Relaxed structures from a DFT study of these cases:
- an O vacancy with added F near the interface of amorphous HfO2 on amorphous In3GaZn2O8
- an O vacancy near the interface of amorphous HfO2 on amorphous In3GaZn2O8

They can include metastable forms and reference structures, such as a clean host or a free molecule. Learned potentials proposed many of the starting structures, and made any amorphous part.

A periodic cell (Ga10Hf40In30O159Zn20), relaxed in HSE06:
259
Lattice="11 0 0 0 11 0 0 0 26.6804" pbc="T T T"
O 4.351 5.787 0.326
In 1.719 9.244 0.266
O 5.046 0.031 0.526
O 3.481 8.292 0.714
Ga 0.829 4.077 0.753
O 10.505 5.395 0.919
In 9.638 1.825 0.953
Zn 5.067 1.885 1.111
O 0.41 7.783 1.112
O 7.035 5.309 1.423
Zn 6.899 7.396 1.422
O 7.429 9.681 1.467
O 8.854 7.359 1.559
In 9.606 9.403 1.791
In 1.901 0.945 1.924
O 0.599 2.589 1.91
O 0.692 10.217 1.892
O 1.94 5.069 1.963
In 4.848 9.525 1.957
In 3.658 6.532 2.103
Zn 7.213 0.415 2.316
O 3.557 2.157 2.436
Zn 5.937 4.136 2.438
In 8.896 5.275 2.356
Ga 0.731 6.462 2.401
O 9.231 0.418 2.483
O 6.448 2.29 2.513
O 9.172 3.214 2.776
O 5.377 7.632 2.755
O 3.103 10.412 2.917
Zn 3.021 3.824 3.273
O 2.114 7.369 3.258
O 4.604 5.043 3.437
O 5.755 10.71 3.549
O 10.486 5.989 3.655
In 1.515 9.258 3.691
Zn 4.193 0.846 3.851
O 10.239 9.104 3.881
Zn 7.763 2.449 3.979
In 10.998 3.349 4.008
O 7.887 5.631 4.243
O 0.641 1.284 4.316
In 9.92 0.121 4.528
In 5.748 6.584 4.664
In 9.215 7.395 4.672
O 1.841 4.002 4.756
O 7.986 0.68 4.944
O 7.257 8.102 4.865
In 6.604 9.938 5.324
O 3.441 1.314 5.508
O 9.792 3.68 5.642
O 7.054 3.098 5.691
O 3.807 6.906 5.669
O 1.816 9.297 5.738
Ga 8.078 4.658 5.858
In 2.584 5.26 6.229
In 1.501 1.103 6.262
O 4.708 9.708 6.315
O 6.302 5.519 6.353
O 10.62 0.014 6.532
Ga 3.321 8.467 6.51
O 9.879 7.91 6.553
Ga 4.229 0.401 6.914
Zn 5.493 3.596 6.884
In 7.596 1.419 6.96
Zn 0.293 9.156 6.983
O 7.403 10.356 7.205
O 5.537 1.57 7.403
O 3.821 4.265 7.503
O 8.799 5.3 7.457
O 1.005 5.499 7.494
In 10.558 3.959 7.668
O 2.71 0.272 7.914
O 0.828 2.234 7.925
Ga 9.13 7.033 7.944
O 9.057 2.296 8.07
Zn 6.348 6.048 8.177
O 2.793 8.102 8.238
In 10.281 0.563 8.572
O 7.518 7.546 8.738
O 6.317 4.077 8.811
O 0.456 9.755 8.865
Zn 1.463 6.713 8.988
In 7.006 9.655 9.092
O 10.39 7.009 9.293
Zn 5.393 1.302 9.42
Zn 2.11 1.914 9.367
In 2.598 9.768 9.533
In 4.288 4.458 9.554
O 4.981 10.37 9.588
O 7.265 1.221 9.71
In 8.001 3.34 9.741
O 9.017 10.026 9.731
O 10.015 4.22 9.786
O 5.256 6.408 9.844
O 3.965 2.446 9.893
O 2.65 5.653 10.262
Ga 10.482 8.792 10.264
O 10.405 1.185 10.523
O 2.295 0.431 10.745
O 1.308 8.036 10.702
Ga 9.78 5.89 10.772
In 6.995 7.04 10.986
In 8.499 0.56 11.244
O 1.63 2.948 11.204
O 7.995 5.25 11.167
In 3.78 7.164 11.165
O 6.627 9.057 11.154
O 9.139 7.646 11.332
In 10.582 3.018 11.58
O 3.547 9.13 11.568
Ga 5.146 10.103 11.558
O 8.482 2.681 11.748
Zn 0.734 0.376 11.852
In 3.545 1.904 11.928
O 4.038 4.06 12.11
In 2.023 4.771 12.114
O 10.776 9.68 12.085
O 5.399 0.86 12.231
O 10.864 5.213 12.154
O 5.425 6.745 12.572
In 1.324 8.334 12.773
Zn 8.028 4.186 12.898
O 8.042 10.691 13.023
In 9.096 8.779 13.098
O 10.818 1.525 13.166
O 2.605 6.596 13.163
Ga 4.965 5.091 13.277
O 2.611 0.992 13.571
O 5.224 9.822 13.686
O 6.384 4.095 13.808
O 10.702 7.484 13.82
O 1.255 3.953 13.981
Zn 5.941 8.009 14.048
Hf 6.36 0.403 14.211
O 7.794 7.744 14.231
Hf 10.938 5.586 14.33
Zn 3.392 10.356 14.33
O 9.279 4.438 14.368
Zn 9.795 0.735 14.711
Hf 1.192 2.047 14.676
O 2.229 8.77 14.657
O 4.281 5.293 15.008
O 5.212 1.921 15.097
Hf 3.11 6.993 15.332
O 8.078 0.458 15.387
O 0.493 10.936 15.384
O 10.476 2.405 15.722
Zn 8.617 6.723 15.689
O 4.859 7.974 15.685
Hf 5.822 3.921 15.78
O 1.351 6.032 15.823
O 2.475 2.374 16.219
O 5.875 10.768 16.196
O 3.131 10.715 16.29
O 7.475 2.804 16.383
Hf 9.236 3.841 16.399
O 6.945 5.453 16.377
Hf 1.378 9.759 16.663
Hf 4.343 1.226 16.839
O 7.635 7.945 17.088
Hf 5.812 8.932 17.197
Hf 7.775 0.917 17.313
O 4.648 3.401 17.338
O 2.514 7.81 17.286
O 10.813 8.297 17.398
O 0.148 4.238 17.525
Hf 0.768 6.496 17.749
O 9.468 10.702 17.669
Hf 2.01 3.337 17.878
O 9.231 2.11 18.235
O 8.682 4.704 18.168
O 5.932 1.284 18.323
Hf 7.104 6.037 18.316
Hf 9.04 8.819 18.347
O 5.321 7.396 18.445
O 4.504 9.897 18.534
O 7.225 10.043 18.53
O 1.289 10.714 18.462
O 3.343 1.912 18.68
O 2.221 5.183 18.737
O 0.856 2.199 19.071
Hf 10.485 0.598 19.212
O 6.011 4.806 19.299
Hf 5.235 3.016 19.438
Hf 10.073 3.713 19.398
Hf 3.654 8.15 19.407
O 10.713 5.889 19.523
O 8.372 7.198 19.501
O 1.516 7.705 19.717
O 10.028 9.504 19.996
Hf 5.901 10.716 20.03
Hf 2.503 0.685 20.086
O 6.814 2.437 20.509
O 4.506 1.041 20.725
O 9.839 1.97 20.687
O 8.722 4.507 20.702
Hf 1.548 5.775 20.675
O 3.633 6.579 20.693
O 2.711 9.719 20.733
O 5.073 9.043 20.913
O 0.641 0.212 20.985
O 0.495 4.006 21.037
Hf 9.316 6.345 21.134
O 4.307 3.707 21.154
Hf 0.708 9.089 21.183
O 7.32 10.641 21.391
O 2.3 1.942 21.707
O 0.129 6.993 21.88
Hf 7.5 3.489 21.978
Hf 0.313 2.16 22.075
O 8.062 7.612 22.1
Hf 4.41 5.497 22.252
O 6.426 5.213 22.385
Hf 4.155 2.156 22.65
O 2.267 5.636 22.565
Hf 3.908 9.148 22.601
Hf 8.223 9.526 22.66
O 1.97 8.573 22.817
O 10.242 9.414 22.788
O 4.206 0.045 23.119
O 8.874 5.362 23.063
O 6.201 2.365 23.247
O 8.906 2.619 23.264
O 4.808 7.385 23.279
O 4.049 4.051 23.647
O 0.602 0.69 23.714
O 0.428 3.26 23.815
Hf 7.282 6.588 23.797
Hf 1.358 6.885 23.835
O 8.628 10.915 24.24
O 7.3 8.647 24.264
Hf 9.722 4.224 24.548
O 3.21 1.832 24.558
Hf 7.546 1.705 24.658
Hf 10.523 10.259 24.685
O 3.758 9.214 24.846
O 6.144 0.2 24.936
O 10.943 5.921 24.91
O 5.768 5.813 24.997
O 2.818 6.324 25.055
O 0.6 8.52 25.238
Hf 4.134 0.129 25.264
Hf 1.173 1.914 25.253
O 8.035 3.512 25.464
O 8.431 6.239 25.473
Hf 3.851 4.35 25.613
Hf 4.506 7.405 25.588
Hf 7.308 9.905 26.073
O 10.855 0.582 26.186
O 10.593 3.131 26.206
O 9.309 9.158 26.214
O 2.163 3.521 26.278
Zn 6.765 4.689 26.301
O 5.264 3.201 26.416
Hf 10.031 7.117 26.365
O 2.383 0.298 26.504
O 7.965 0.972 26.614
O 6.056 8.314 26.553

A periodic cell (Ga10Hf40In30O159Zn20, charge +1, net moment 1 μB), relaxed in HSE06:
259
Lattice="11 0 0 0 11 0 0 0 26.6804" pbc="T T T"
O 4.375 5.754 0.334
In 1.741 9.236 0.298
O 5.087 10.984 0.516
Ga 0.835 4.064 0.749
O 3.503 8.266 0.72
O 10.505 5.369 0.893
In 9.643 1.811 0.954
Zn 5.085 1.851 1.098
O 0.441 7.747 1.107
O 7.035 5.285 1.418
Zn 6.919 7.379 1.434
O 7.458 9.658 1.472
O 8.876 7.34 1.551
In 9.639 9.38 1.805
O 0.593 2.579 1.889
O 0.721 10.176 1.921
In 1.878 0.927 2.003
O 1.95 5.042 1.97
In 4.853 9.501 1.976
In 3.681 6.498 2.111
In 8.905 5.26 2.333
Zn 7.243 0.372 2.356
O 3.564 2.138 2.408
Ga 0.76 6.446 2.411
O 9.262 0.394 2.474
O 6.439 2.248 2.512
Zn 5.956 4.108 2.461
O 9.17 3.198 2.745
O 5.397 7.607 2.759
O 3.126 10.389 2.951
Zn 3.032 3.79 3.283
O 2.148 7.332 3.281
O 4.61 5.014 3.452
O 10.517 5.925 3.649
O 5.781 10.669 3.563
Zn 4.258 0.858 3.808
In 1.573 9.219 3.767
Zn 7.791 2.418 3.943
O 10.289 9.07 3.897
In 10.99 3.384 3.975
O 7.905 5.618 4.218
O 0.677 1.301 4.268
In 9.977 0.102 4.516
In 5.772 6.562 4.657
In 9.249 7.369 4.674
O 1.854 3.923 4.788
O 8.029 0.646 4.913
O 7.283 8.061 4.903
In 6.64 9.902 5.335
O 3.494 1.348 5.454
O 7.072 3.073 5.641
O 9.802 3.69 5.638
Ga 8.088 4.642 5.826
O 3.869 6.87 5.753
O 1.888 9.155 5.831
In 1.539 1.289 6.212
In 2.599 5.242 6.203
O 6.314 5.46 6.327
O 4.751 9.696 6.379
O 10.722 0.047 6.524
O 9.895 7.935 6.556
Ga 3.41 8.415 6.617
Ga 4.254 0.42 6.847
Zn 5.493 3.57 6.805
In 7.628 1.412 6.89
Zn 0.316 9.174 6.967
O 7.462 10.358 7.203
O 5.574 1.558 7.387
O 8.784 5.325 7.445
O 3.803 4.173 7.458
O 1.01 5.534 7.46
In 10.553 3.999 7.643
O 2.73 0.388 7.855
O 0.84 2.311 7.923
Ga 9.115 7.072 7.928
O 9.074 2.28 8.038
Zn 6.46 6.015 8.129
O 2.976 8.095 8.446
In 10.319 0.556 8.542
O 7.518 7.581 8.741
O 6.348 4.033 8.766
O 0.529 9.729 8.892
Zn 1.371 6.66 8.99
In 7.023 9.69 9.08
O 10.355 7.002 9.294
Zn 5.406 1.331 9.379
Zn 2.125 2.056 9.357
In 2.646 9.97 9.431
In 4.342 4.454 9.463
O 4.934 10.407 9.597
O 7.273 1.173 9.732
In 8.033 3.276 9.654
O 5.307 6.393 9.731
O 9.061 10.003 9.724
O 9.995 4.232 9.796
O 4.002 2.48 9.924
O 2.689 5.604 10.193
Ga 10.509 8.76 10.261
O 10.389 1.209 10.488
In 3.704 7.377 10.581
O 2.302 0.528 10.729
Ga 9.726 5.893 10.784
O 1.274 7.83 10.76
In 6.934 7.092 11.003
O 7.909 5.274 11.094
O 6.593 9.118 11.148
In 8.526 0.509 11.235
O 1.625 3.015 11.169
O 9.108 7.636 11.338
Ga 5.091 10.152 11.549
In 10.59 3.03 11.562
O 3.476 9.153 11.554
Zn 0.729 0.367 11.785
O 8.48 2.67 11.753
In 3.548 1.942 11.941
O 10.813 9.659 12.038
In 2.05 4.824 12.053
O 5.424 0.908 12.249
O 4.019 4.04 12.222
O 10.767 5.197 12.21
O 5.176 6.808 12.45
Zn 7.657 4.096 12.604
In 1.362 8.347 12.769
O 10.827 1.5 13.103
In 9.103 8.759 13.093
O 8.119 10.701 13.071
Ga 4.881 5.202 13.293
O 2.194 6.459 13.451
O 2.6 1.006 13.563
O 5.148 9.888 13.658
O 1.231 3.921 13.947
O 6.423 4.37 13.899
O 10.671 7.592 13.913
Zn 5.724 8.061 13.884
O 7.586 7.708 13.961
Hf 6.33 0.427 14.212
Hf 0.162 5.689 14.28
Zn 3.343 10.381 14.336
Zn 9.731 0.697 14.579
Hf 1.17 2.035 14.646
O 2.223 8.779 14.688
O 4.206 5.307 15.036
O 5.206 1.957 15.101
O 9.416 5.254 15.172
O 8.037 0.514 15.398
Zn 7.966 6.618 15.436
Hf 3.061 7.006 15.413
O 0.438 10.966 15.385
O 10.355 2.443 15.511
O 4.847 7.973 15.656
Hf 5.718 3.932 15.83
O 1.296 6.049 15.977
O 2.417 2.353 16.223
O 5.827 10.762 16.169
O 3.085 10.72 16.296
O 7.418 2.859 16.424
Hf 9.258 3.724 16.534
O 6.725 5.516 16.483
Hf 1.327 9.789 16.653
Hf 4.309 1.201 16.852
O 7.666 7.927 17.008
Hf 5.808 8.92 17.175
Hf 7.754 0.918 17.319
O 2.549 7.838 17.347
O 4.545 3.42 17.369
O 10.776 8.223 17.373
O 0.159 4.159 17.563
O 9.456 10.721 17.685
Hf 2.045 3.326 17.902
Hf 0.881 6.575 17.922
O 8.758 4.857 18.121
O 9.246 2.158 18.19
O 5.919 1.284 18.307
Hf 9.029 8.815 18.335
Hf 7.085 6.052 18.402
O 5.358 7.416 18.473
O 4.517 9.895 18.516
O 7.212 10.03 18.484
O 1.26 10.706 18.456
O 3.343 1.85 18.673
O 2.251 5.157 18.803
O 0.887 2.183 19.111
Hf 10.488 0.595 19.231
O 6.022 4.768 19.323
Hf 10.121 3.74 19.447
Hf 5.224 2.988 19.479
O 8.374 7.241 19.523
Hf 3.689 8.168 19.457
O 10.746 5.89 19.568
O 1.545 7.682 19.729
O 10.062 9.487 19.964
Hf 5.902 10.713 20.027
Hf 2.493 0.687 20.118
O 6.827 2.412 20.499
O 4.512 1.039 20.726
O 9.836 1.986 20.676
O 8.694 4.531 20.653
O 3.653 6.582 20.73
O 2.704 9.719 20.733
Hf 1.578 5.75 20.755
O 5.072 9.051 20.915
O 0.622 0.2 21.003
O 0.493 4.001 21.07
O 4.297 3.698 21.167
Hf 9.326 6.349 21.17
Hf 0.703 9.088 21.216
O 7.35 10.611 21.348
O 2.293 1.93 21.732
O 0.153 6.985 21.898
Hf 7.527 3.472 21.975
Hf 0.297 2.132 22.118
O 8.071 7.605 22.114
Hf 4.44 5.493 22.293
O 6.449 5.193 22.386
O 2.292 5.624 22.615
Hf 3.917 9.136 22.635
Hf 4.162 2.147 22.676
Hf 8.223 9.523 22.672
O 1.983 8.57 22.825
O 10.245 9.399 22.783
O 8.897 5.34 23.039
O 4.211 0.035 23.122
O 6.221 2.35 23.22
O 8.942 2.602 23.243
O 4.833 7.375 23.282
O 0.601 0.676 23.723
O 4.073 4.033 23.661
O 0.456 3.247 23.822
Hf 7.296 6.577 23.815
Hf 1.379 6.89 23.884
O 8.644 10.911 24.226
O 7.302 8.64 24.265
O 3.224 1.817 24.567
Hf 9.745 4.211 24.554
Hf 7.557 1.687 24.655
Hf 10.527 10.239 24.708
O 3.784 9.194 24.845
O 6.154 0.191 24.923
O 10.959 5.908 24.908
O 5.78 5.795 24.994
O 2.837 6.315 25.079
O 0.619 8.507 25.247
Hf 4.145 0.112 25.28
Hf 1.189 1.886 25.278
O 8.037 3.509 25.429
O 8.456 6.219 25.456
Hf 3.862 4.325 25.629
Hf 4.529 7.388 25.614
Hf 7.309 9.9 26.092
O 10.871 0.548 26.197
O 10.595 3.1 26.188
O 9.313 9.141 26.204
O 2.164 3.512 26.271
Zn 6.765 4.654 26.306
O 5.279 3.158 26.39
Hf 10.045 7.105 26.372
O 2.401 0.284 26.512
O 7.978 0.961 26.595
O 6.085 8.285 26.556

A periodic cell (FGa10Hf40In30O159Zn20, net moment 1 μB), relaxed in r2SCAN:
260
Lattice="11 0 0 0 11 0 0 0 26.6804" pbc="T T T"
O 4.354 5.713 0.325
In 1.737 9.243 0.288
O 5.078 10.972 0.504
Ga 0.838 4.065 0.741
O 3.492 8.24 0.722
O 10.504 5.368 0.893
In 9.623 1.815 0.952
Zn 5.068 1.844 1.077
O 0.425 7.75 1.116
O 6.995 5.273 1.424
Zn 6.911 7.372 1.427
O 7.43 9.639 1.474
O 8.862 7.322 1.563
In 9.633 9.367 1.806
O 0.563 2.597 1.894
O 0.718 10.176 1.924
O 1.941 5.019 1.999
In 4.86 9.49 1.978
In 1.851 0.939 2.069
In 3.671 6.473 2.111
Zn 7.238 0.375 2.328
In 8.881 5.251 2.327
O 3.562 2.146 2.403
Ga 0.748 6.439 2.414
O 9.248 0.384 2.479
O 6.407 2.231 2.516
Zn 5.934 4.09 2.483
O 9.126 3.184 2.745
O 5.397 7.585 2.757
O 3.141 10.391 2.968
Zn 3.026 3.768 3.328
O 2.137 7.31 3.305
O 4.593 4.997 3.482
O 5.803 10.668 3.563
O 10.522 5.874 3.664
Zn 4.297 0.87 3.801
In 1.575 9.215 3.777
O 10.291 9.059 3.899
Zn 7.759 2.407 3.957
In 10.97 3.412 3.967
O 0.712 1.284 4.221
O 7.89 5.619 4.219
In 9.982 0.108 4.525
In 5.773 6.571 4.668
In 9.253 7.359 4.69
O 8.034 0.671 4.947
O 1.854 3.845 4.854
O 7.287 8.072 4.922
O 3.541 1.386 5.444
In 6.663 9.93 5.363
O 7.046 3.083 5.65
O 9.781 3.66 5.648
Ga 8.077 4.646 5.835
O 3.874 6.887 5.755
O 1.892 9.167 5.844
In 1.566 1.385 6.188
In 2.608 5.248 6.221
O 6.309 5.469 6.352
O 4.763 9.714 6.392
O 10.744 0.107 6.523
O 9.896 8.003 6.558
Ga 3.417 8.432 6.626
Zn 5.484 3.581 6.835
Ga 4.263 0.444 6.858
In 7.647 1.451 6.945
Zn 0.328 9.225 6.98
O 7.495 10.38 7.239
O 5.581 1.577 7.419
O 8.8 5.373 7.42
O 0.994 5.578 7.444
O 3.798 4.174 7.496
In 10.537 4.03 7.673
O 2.725 0.417 7.845
O 0.849 2.353 7.935
Ga 9.126 7.117 7.926
O 9.069 2.348 8.11
Zn 6.46 6.043 8.148
O 2.98 8.107 8.45
In 10.336 0.613 8.558
O 6.361 4.066 8.791
O 7.534 7.595 8.762
O 0.535 9.769 8.892
Zn 1.382 6.7 8.977
In 7.041 9.704 9.12
O 10.381 7.044 9.278
Zn 5.42 1.34 9.41
Zn 2.124 2.08 9.365
In 2.651 9.991 9.439
In 4.353 4.463 9.523
O 4.931 10.417 9.607
O 7.278 1.217 9.771
In 8.011 3.353 9.796
O 10.02 4.281 9.82
O 5.332 6.41 9.755
O 9.077 10.053 9.754
O 3.999 2.47 9.914
O 2.675 5.643 10.173
Ga 10.52 8.802 10.272
O 10.436 1.246 10.516
In 3.722 7.4 10.604
O 2.3 0.55 10.739
Ga 9.773 5.944 10.791
O 1.278 7.88 10.762
In 6.965 7.083 11.064
O 1.644 3.037 11.182
O 7.981 5.29 11.211
O 6.583 9.11 11.165
In 8.561 0.586 11.275
O 9.152 7.691 11.334
In 10.614 3.067 11.608
O 3.468 9.18 11.586
Ga 5.091 10.161 11.569
Zn 0.758 0.392 11.837
O 8.511 2.731 11.844
In 3.551 1.964 11.953
O 4.023 4.081 12.136
In 2.044 4.874 12.057
O 10.827 9.696 12.08
O 10.847 5.281 12.204
O 5.418 0.915 12.252
O 5.17 6.822 12.451
In 1.361 8.358 12.795
Zn 8.102 4.285 12.955
O 10.801 1.495 13.147
In 9.112 8.802 13.107
O 8.068 10.696 13.054
Ga 4.965 5.165 13.229
O 2.18 6.473 13.468
O 2.581 1.014 13.572
O 5.154 9.885 13.669
O 6.417 4.225 13.804
O 1.184 3.917 13.949
O 7.589 7.64 13.863
Zn 5.728 8.057 13.888
O 10.644 7.585 13.971
Hf 6.341 0.427 14.207
Hf 0.1 5.675 14.346
Zn 3.345 10.396 14.343
O 9.203 4.826 14.538
Zn 9.748 0.699 14.647
Hf 1.153 2.045 14.68
O 2.244 8.78 14.707
O 4.282 5.306 14.988
O 5.19 1.951 15.076
O 8.059 0.422 15.403
Zn 8.032 6.645 15.381
Hf 3.095 6.975 15.39
O 0.456 10.958 15.39
O 10.359 2.423 15.622
Hf 5.763 3.9 15.746
O 4.884 7.963 15.651
O 1.438 5.921 15.961
O 2.439 2.388 16.218
O 5.826 10.77 16.165
O 7.463 2.805 16.348
O 3.099 10.741 16.299
Hf 9.214 3.831 16.433
O 6.915 5.433 16.395
F 10 6.098 16.387
Hf 1.346 9.769 16.66
Hf 4.327 1.218 16.846
O 7.666 7.934 16.96
Hf 5.816 8.929 17.165
Hf 7.78 0.911 17.317
O 4.637 3.418 17.342
O 2.545 7.819 17.332
O 10.842 8.317 17.393
O 0.122 4.119 17.565
O 9.478 10.694 17.658
Hf 0.777 6.52 17.819
Hf 2 3.325 17.903
O 9.223 2.098 18.228
O 8.647 4.679 18.186
O 5.934 1.275 18.306
Hf 9.04 8.803 18.3
Hf 7.077 6.026 18.354
O 5.342 7.389 18.423
O 4.507 9.887 18.508
O 7.225 10.014 18.488
O 1.282 10.693 18.468
O 3.346 1.878 18.668
O 2.214 5.163 18.769
O 0.873 2.152 19.113
Hf 10.477 0.565 19.23
O 5.989 4.809 19.339
Hf 5.228 2.998 19.446
Hf 10.06 3.684 19.423
Hf 3.639 8.143 19.385
O 10.696 5.867 19.522
O 8.357 7.198 19.468
O 1.495 7.675 19.705
O 10.023 9.467 19.97
Hf 5.902 10.697 20.021
Hf 2.496 0.668 20.089
O 6.824 2.429 20.489
O 4.514 1.026 20.714
O 9.819 1.944 20.695
O 8.705 4.506 20.701
Hf 1.54 5.744 20.703
O 3.633 6.582 20.685
O 2.709 9.691 20.709
O 5.085 9.035 20.9
O 0.627 0.173 21.002
O 0.482 3.983 21.049
O 4.277 3.686 21.135
Hf 9.301 6.342 21.146
Hf 0.698 9.065 21.189
O 7.346 10.639 21.356
O 2.29 1.915 21.712
O 0.12 6.969 21.88
Hf 7.507 3.463 21.982
Hf 0.301 2.123 22.099
O 8.034 7.604 22.079
Hf 4.419 5.483 22.237
O 6.429 5.181 22.379
O 2.274 5.62 22.572
Hf 3.913 9.115 22.597
Hf 4.151 2.135 22.651
Hf 8.216 9.519 22.656
O 1.971 8.553 22.808
O 10.235 9.385 22.78
O 4.191 0.017 23.103
O 8.88 5.357 23.063
O 6.199 2.337 23.226
O 8.925 2.594 23.255
O 4.823 7.353 23.269
O 4.052 4.033 23.625
O 0.604 0.659 23.724
O 0.454 3.237 23.811
Hf 7.274 6.575 23.806
Hf 1.364 6.87 23.857
O 8.63 10.91 24.23
O 7.288 8.637 24.253
Hf 9.742 4.19 24.538
O 3.222 1.821 24.552
Hf 7.533 1.684 24.666
Hf 10.514 10.229 24.698
O 3.766 9.176 24.843
O 6.139 0.172 24.908
O 10.943 5.893 24.9
O 5.768 5.772 24.992
O 2.816 6.294 25.061
O 0.601 8.489 25.239
Hf 4.129 0.1 25.262
Hf 1.184 1.866 25.282
O 8.041 3.502 25.453
O 8.419 6.246 25.478
Hf 3.871 4.287 25.6
Hf 4.505 7.363 25.602
Hf 7.287 9.882 26.084
O 10.849 0.537 26.201
O 10.599 3.096 26.18
O 9.294 9.132 26.206
O 5.301 3.108 26.334
O 2.169 3.5 26.273
Zn 6.761 4.654 26.306
Hf 10.038 7.098 26.356
O 2.391 0.291 26.496
O 6.069 8.26 26.545
O 7.942 0.949 26.614
